Relaxed surfaces of BaTlLaSc2S4Se2 (Cc)

Miller indices refer to the conventional cell with roughly a = 11.4 Å, b = 12.2 Å, c = 8.2 Å, beta = 94.5°. A slab's termination, or an adsorbate's site, needn't be the most stable one. Unless it was free, the lattice is the bulk crystal's, which may come from another functional.

A (010) slab (4 Ba, 4 La, 16 S, 8 Sc, 8 Se and 4 Tl atoms), relaxed in r2SCAN:
44
Lattice="8.1539 0 0 0.8853 11.3767 0 0 0 26.6682" pbc="T T F"
Se 5.546 7.218 8.104
Tl 5.3 2.423 8.236
S 7.836 4.644 8.461
La 7.662 9.35 8.53
Ba 2.54 5.729 8.823
Se 5.195 10.945 8.836
S 7.855 0.649 9.168
S 2.182 8.886 9.255
S 2.676 2.674 9.83
Sc 2.022 0.156 10.154
Sc 8.316 2.99 10.217
Sc 4.529 8.596 10.213
Sc 6.562 5.844 10.293
S 7.041 8.368 11.011
S 5.972 3.418 11.256
S 4.213 6.333 11.325
Ba 6.05 0.077 11.829
Se 0.708 5.247 11.794
S 3.95 10.253 12.051
Se 0.805 1.622 12.451
La 3.296 3.743 12.578
Tl 1.579 8.093 12.629
Tl 5.656 8.093 14.039
La 7.373 3.743 14.091
Se 4.882 1.622 14.218
S 8.027 10.253 14.617
Ba 1.973 0.077 14.839
Se 4.785 5.247 14.874
S 8.29 6.333 15.343
S 1.895 3.418 15.412
S 2.964 8.368 15.657
Sc 2.486 5.844 16.376
Sc 6.099 0.156 16.514
Sc 4.239 2.99 16.451
Sc 8.606 8.596 16.455
S 6.753 2.674 16.838
S 6.259 8.886 17.413
S 3.778 0.649 17.5
Ba 6.617 5.729 17.845
Se 1.118 10.945 17.832
La 3.585 9.35 18.138
S 3.759 4.644 18.208
Tl 1.223 2.423 18.432
Se 1.469 7.218 18.564

A (110) slab (4 Ba, 4 La, 16 S, 8 Sc, 8 Se and 4 Tl atoms), relaxed in r2SCAN with the first 21 atoms held:
44
Lattice="8.1539 0 0 0.4426 8.3463 0 0 0 31.8748" pbc="T T F"
S 1.904 3.77 12.143
Ba 6.554 7.199 12.268
Se 4.91 1.693 12.774
Sc 4.188 4.234 13.258
S 3.574 6.664 13.317
S 6.721 4.39 13.8
Ba 2.035 1.149 14.407
S 7.208 0.141 15.015
Tl 1.105 5.593 15.307
Sc 6.091 2.395 15.364
S 3.777 3.494 15.65
Tl 5.182 6.578 16.225
Se 0.25 3.025 16.775
S 2.644 8.167 17.318
Sc 7.823 0.373 17.435
S 5.538 1.517 17.819
S 7.854 6.386 18.342
La 2.851 2.57 18.419
Se 4.327 5.296 18.89
Sc 2.014 6.749 19.418
La 6.928 3.689 19.461
Tl 5.568 6.521 8.081
Se 0.923 2.409 8.538
S 3.057 7.561 9.078
Sc 0.622 8.334 9.215
S 5.971 0.803 9.515
S 8.276 5.881 9.989
La 3.276 1.841 10.191
Se 4.755 4.663 10.462
La 7.413 3.155 10.917
Sc 2.414 6.115 11.04
Se 0.788 0.447 11.693
Se 0.409 1.012 19.981
S 1.455 4.361 20.569
Ba 6.221 7.772 20.758
Se 4.42 2.212 21.007
Sc 3.732 4.835 21.573
S 3.087 7.213 21.774
S 6.369 4.891 22.136
Ba 1.564 1.672 22.759
Sc 5.511 2.86 23.245
S 6.862 0.944 23.615
Tl 0.947 5.951 23.566
S 3.373 3.909 23.95

A (11-1) slab (4 Ba, 4 La, 16 S, 8 Sc, 8 Se and 4 Tl atoms), relaxed in r2SCAN with the first 18 atoms held:
44
Lattice="8.3581 0 0 -1.0003 11.3192 0 0 0 26.3218" pbc="T T F"
Se 5.108 5.346 10.901
Se 6.623 0.087 11.097
S 8.051 3.346 11.327
S 3.834 1.971 11.627
La 5.425 8.332 11.715
S -0.153 7.181 12.091
Ba 1.038 0.631 12.433
Tl 2.499 4.753 12.423
Se 2.624 9.579 12.373
Ba 6.887 4.88 13.889
La 5.092 0.498 13.96
S 6.334 9.746 14.136
S 4.453 6.888 14.235
Tl 1.299 8.151 14.757
Se 7.656 2.034 14.929
S 4.277 3.032 15.224
S 2.35 0.204 15.292
S 1.298 4.921 15.543
S 6.625 4.252 8.147
Ba 6.279 10.75 8.141
S 4.843 1.318 8.277
La 4.581 6.245 8.331
Se 7.077 7.848 8.867
Tl 1.986 2.672 9.077
S 1.826 5.962 9.227
S 3.704 8.833 9.157
S 0.698 10.758 9.513
Sc 7.827 5.497 10.011
Sc 5.86 2.735 10.118
Sc 3.094 11.165 10.136
Sc 1.263 8.334 10.233
Sc 5.418 8.308 16.194
Sc 1.872 2.569 16.34
Sc 3.731 5.39 16.256
Sc 7.318 11.091 16.274
Se 4.638 10.923 16.87
Se 6.273 5.543 17.086
S -0.712 8.841 17.323
La 5.982 2.574 17.437
S 3.284 7.61 17.423
S 0.286 1.539 18.076
Tl 1.948 10.32 18.221
Ba 0.739 6.177 18.272
Se 3.215 3.687 18.382

A (130) slab (6 Ba, 6 La, 24 S, 12 Sc, 12 Se and 6 Tl atoms), relaxed in r2SCAN with the first 27 atoms held:
66
Lattice="8.1539 0 0 1.3279 18.1251 0 0 0 29.2067" pbc="T T F"
Ba 7.44 17.597 12.337
S 7.606 14.399 12.408
Se 0.833 1.187 12.483
Sc 6.976 11.909 12.881
S 4.459 16.641 13.023
La 7.371 3.762 13.281
S 3.086 8.724 13.434
Se 4.769 5.452 13.512
S 8.296 6.671 13.526
S 4.662 12.754 13.639
Sc 8.708 9.161 13.791
Se 4.91 1.763 14.092
Tl 1.99 14.775 14.299
Se 1.135 11.82 14.424
S 1.904 3.898 14.485
Sc 2.457 6.5 14.648
S 6.423 10.001 14.658
Ba 2.035 0.53 15.292
S 8.536 17.481 15.369
Tl 6.067 15.229 15.567
Sc 4.188 3.798 15.688
La 3.737 10.66 15.675
S 6.721 3.687 16.242
Ba 6.554 6.886 16.171
Se 1.275 8.601 16.316
Sc 6.091 1.198 16.714
S 3.574 5.93 16.857
Tl 5.086 0.746 8.361
S 2.577 1.252 9.631
Se 5.666 16.206 9.676
S 9.194 17.381 9.652
La 8.132 14.619 9.791
Sc 0.162 1.828 10.113
Se 5.962 12.386 10.292
Se 0.883 4.345 10.644
S 2.67 14.456 10.725
S 5.965 2.441 10.764
Sc 3.343 17.129 10.762
Tl 1.574 7.268 10.865
S 8.236 10.042 11.521
Ba 2.916 11.383 11.521
Sc 5.022 14.457 11.777
La 3.283 3.024 11.884
Tl 5.709 8.029 12.009
S 3.44 16.044 17.002
La 7.85 11.224 17.138
Se 5.27 12.844 17.308
S 8.769 14.041 17.396
S 3.793 1.994 17.484
Sc 9.058 16.542 17.692
Se 5.328 9.222 17.77
Tl 0.921 4.106 18.119
Se 0.238 1.071 18.168
S 2.417 11.297 18.325
S 6.704 17.11 18.443
Sc 2.977 13.905 18.53
La 4.043 17.798 19.038
Ba 2.495 7.959 19.14
S 7.773 6.834 19.393
Sc 4.64 11.26 19.635
Sc 6.483 8.75 20.036
S 7.288 11.084 19.986
Ba 7.146 14.263 20.02
Se 1.943 15.969 20.12
S 4.253 13.444 20.636
S 4.404 9.256 21.177
